Relaxed crystal structures

Cu4Fe7In12TiO33 (P-6), relaxed in r2SCAN+U:
{"group": "P-6", "cell": {"a": 5.786, "c": 24.068}, "sites": [["Fe", "1a", 0, 0, 0], ["Cu", "1c", "1/3", "2/3", 0], ["Ti", "1e", "2/3", "1/3", 0], ["O", "3j", 0.3416, 0.3171, 0], ["O", "2g", 0, 0, 0.0834], ["O", "2h", "1/3", "2/3", 0.0815], ["O", "2i", "2/3", "1/3", 0.0832], ["In", "6l", 0.3323, 0.3347, 0.1261], ["O", "6l", 0.3344, 0.0005, 0.1696], ["Fe", "6l", 0.3335, 0.0001, 0.2531], ["O", "6l", 0.333, 0.3332, 0.2532], ["O", "6l", 0.3334, 0, 0.3366], ["In", "6l", 0.3333, 0.3333, 0.3802], ["O", "2g", 0, 0, 0.4234], ["O", "2h", "1/3", "2/3", 0.4234], ["O", "2i", "2/3", "1/3", 0.4234], ["Cu", "1b", 0, 0, 0.5], ["Cu", "1d", "1/3", "2/3", 0.5], ["Cu", "1f", "2/3", "1/3", 0.5]]}

Ca2Cu3Mn3Tc8O24 (Pm-3), relaxed in r2SCAN+U:
{"group": "Pm-3", "cell": {"a": 7.564}, "sites": [["Ca", "1a", 0, 0, 0], ["Ca", "1b", 0.5, 0.5, 0.5], ["Mn", "3c", 0, 0.5, 0.5], ["Cu", "3d", 0.5, 0, 0], ["Tc", "8i", 0.2498, 0.2498, 0.2498], ["O", "12j", 0, 0.1791, 0.3066], ["O", "12k", 0.5, 0.3163, 0.2023]]}

Ca2Cu3Mn3Tc8O24 (Pm-3), relaxed in HSE06:
{"group": "Pm-3", "cell": {"a": 7.548}, "sites": [["Ca", "1a", 0, 0, 0], ["Ca", "1b", 0.5, 0.5, 0.5], ["Mn", "3c", 0, 0.5, 0.5], ["Cu", "3d", 0.5, 0, 0], ["Tc", "8i", 0.2501, 0.2501, 0.2501], ["O", "12j", 0, 0.1789, 0.307], ["O", "12k", 0.5, 0.3151, 0.2028]]}

Ca2Cu3Mn3Ti2Tc6O24 (R-3), relaxed in r2SCAN+U:
{"group": "R-3", "cell": {"a": 10.641, "c": 13.103}, "sites": [["Ca", "3a", 0, 0, 0], ["Ca", "3b", 0, 0, 0.5], ["Cu", "9d", 0.5, 0, 0.5], ["Mn", "9e", 0.5, 0, 0], ["Ti", "6c", 0, 0, 0.2511], ["Tc", "18f", 0.6672, 0.8331, 0.0834], ["O", "18f", 0.8398, 0.8571, 0.1632], ["O", "18f", 0.9574, 0.7369, 0.0425], ["O", "18f", 0.1589, 0.135, 0.3384], ["O", "18f", 0.3725, 0.9263, 0.1284]]}

Cu3Cd2Mn3Tc8O24 (Pm-3), relaxed in r2SCAN+U:
{"group": "Pm-3", "cell": {"a": 7.562}, "sites": [["Cd", "1a", 0, 0, 0], ["Cd", "1b", 0.5, 0.5, 0.5], ["Mn", "3c", 0, 0.5, 0.5], ["Cu", "3d", 0.5, 0, 0], ["Tc", "8i", 0.2497, 0.2497, 0.2497], ["O", "12j", 0, 0.1792, 0.3074], ["O", "12k", 0.5, 0.3159, 0.2014]]}

Ca2Cu3Mn3Tc8O24 (Pmmm), relaxed in r2SCAN+U:
{"group": "Pmmm", "cell": {"a": 7.562, "b": 7.564, "c": 7.568}, "sites": [["Ca", "1a", 0, 0, 0], ["Ca", "1h", 0.5, 0.5, 0.5], ["Cu", "1c", 0, 0, 0.5], ["Cu", "1e", 0, 0.5, 0], ["Cu", "1g", 0, 0.5, 0.5], ["Mn", "1b", 0.5, 0, 0], ["Mn", "1d", 0.5, 0, 0.5], ["Mn", "1f", 0.5, 0.5, 0], ["Tc", "8A", 0.246, 0.2516, 0.2522], ["O", "4u", 0, 0.1775, 0.3065], ["O", "4v", 0.5, 0.3142, 0.2011], ["O", "4w", 0.2978, 0, 0.1855], ["O", "4x", 0.1929, 0.5, 0.3222], ["O", "4y", 0.1793, 0.3073, 0], ["O", "4z", 0.317, 0.2034, 0.5]]}

Ca2Cu3Mn3Tc8O24 (P-4m2), relaxed in r2SCAN+U:
{"group": "P-4m2", "cell": {"a": 7.55, "c": 7.559}, "sites": [["Mn", "1a", 0, 0, 0], ["Cu", "1b", 0.5, 0.5, 0], ["Cu", "1c", 0.5, 0.5, 0.5], ["Cu", "1d", 0, 0, 0.5], ["Ca", "2g", 0, 0.5, 0.0313], ["Mn", "2g", 0, 0.5, 0.5285], ["Tc", "8l", 0.2518, 0.2511, 0.2542], ["O", "4j", 0.3137, 0, 0.2153], ["O", "4j", 0.2093, 0, 0.8282], ["O", "4k", 0.1811, 0.5, 0.3036], ["O", "4k", 0.2912, 0.5, 0.6706], ["O", "4h", 0.3143, 0.3143, 0], ["O", "4i", 0.1839, 0.1839, 0.5]]}

Ca2Cu3Mn3Ti2Tc6O24 (P1), relaxed in r2SCAN+U:
{"group": "P1", "cell": {"a": 7.532, "b": 7.539, "c": 7.541, "alpha": 89.78, "beta": 89.99, "gamma": 89.94}, "sites": [["Ca", "1a", 0, 0, 0], ["Ca", "1a", 0.4962, 0.5035, 0.5067], ["Cu", "1a", 0.497, 0.0008, 0.0014], ["Cu", "1a", 0.9973, 0.0013, 0.5066], ["Cu", "1a", 0.9997, 0.5054, 0.0029], ["Mn", "1a", 0.4956, 0.5188, 0.0009], ["Mn", "1a", 0.527, 0.9996, 0.51], ["Mn", "1a", 0.9959, 0.5054, 0.4943], ["Ti", "1a", 0.2506, 0.7518, 0.7497], ["Ti", "1a", 0.7521, 0.7495, 0.755], ["Tc", "1a", 0.2474, 0.2546, 0.2546], ["Tc", "1a", 0.2476, 0.2495, 0.7541], ["Tc", "1a", 0.2492, 0.7577, 0.2548], ["Tc", "1a", 0.7455, 0.2511, 0.2522], ["Tc", "1a", 0.7479, 0.7505, 0.2527], ["Tc", "1a", 0.7487, 0.2554, 0.7548], ["O", "1a", 0.1722, 0.0027, 0.3085], ["O", "1a", 0.1742, 0.9999, 0.7032], ["O", "1a", 0.1982, 0.3195, 0.5044], ["O", "1a", 0.2001, 0.6896, 0.5076], ["O", "1a", 0.3037, 0.1804, 0.0037], ["O", "1a", 0.3043, 0.8198, 0.0017], ["O", "1a", 0.3099, 0.5061, 0.7993], ["O", "1a", 0.3154, 0.5038, 0.2087], ["O", "1a", 0.4964, 0.2063, 0.6882], ["O", "1a", 0.496, 0.7958, 0.6917], ["O", "1a", 0.4973, 0.8023, 0.321], ["O", "1a", 0.4981, 0.2014, 0.3221], ["O", "1a", 0.6804, 0.5036, 0.2041], ["O", "1a", 0.6823, 0.5061, 0.8021], ["O", "1a", 0.6919, 0.1799, 0.005], ["O", "1a", 0.6916, 0.8205, 0.9996], ["O", "1a", 0.7918, 0.6878, 0.5081], ["O", "1a", 0.7941, 0.3203, 0.5037], ["O", "1a", 0.8107, 0.9994, 0.695], ["O", "1a", 0.8148, 0.003, 0.3138], ["O", "1a", 0.9962, 0.3078, 0.8266], ["O", "1a", 0.9959, 0.7017, 0.8243], ["O", "1a", 0.9975, 0.6962, 0.1854], ["O", "1a", 0.9981, 0.3139, 0.1845]]}

Ca2Cu3Mn3Ti2Tc6O24 (P2), relaxed in r2SCAN+U:
{"group": "P2", "cell": {"a": 7.531, "b": 7.542, "c": 7.519, "beta": 90.28}, "sites": [["Ca", "1a", 0, 0.2178, 0], ["Ca", "1a", 0, 0.7237, 0], ["Mn", "1d", 0.5, 0.7833, 0.5], ["Mn", "1d", 0.5, 0.2754, 0.5], ["Cu", "1b", 0, 0.2512, 0.5], ["Cu", "1c", 0.5, 0.7528, 0], ["Mn", "1b", 0, 0.7596, 0.5], ["Cu", "1c", 0.5, 0.253, 0], ["Ti", "2e", 0.2543, 0.0014, 0.2491], ["Tc", "2e", 0.7476, 0.0014, 0.2501], ["Tc", "2e", 0.2509, 0.4998, 0.2507], ["Tc", "2e", 0.747, 0.4993, 0.2494], ["O", "2e", 0.0048, 0.9601, 0.1969], ["O", "2e", 0.1894, 0.4619, 0.0015], ["O", "2e", 0.4966, 0.0497, 0.3193], ["O", "2e", 0.323, 0.5458, 0.5012], ["O", "2e", 0.0001, 0.5774, 0.2944], ["O", "2e", 0.2912, 0.0758, 0.0056], ["O", "2e", 0.4957, 0.4164, 0.2034], ["O", "2e", 0.2189, 0.9186, 0.4989], ["O", "2e", 0.1861, 0.25, 0.3162], ["O", "2e", 0.8156, 0.2497, 0.3122], ["O", "2e", 0.315, 0.7531, 0.1871], ["O", "2e", 0.6853, 0.7526, 0.1842]]}
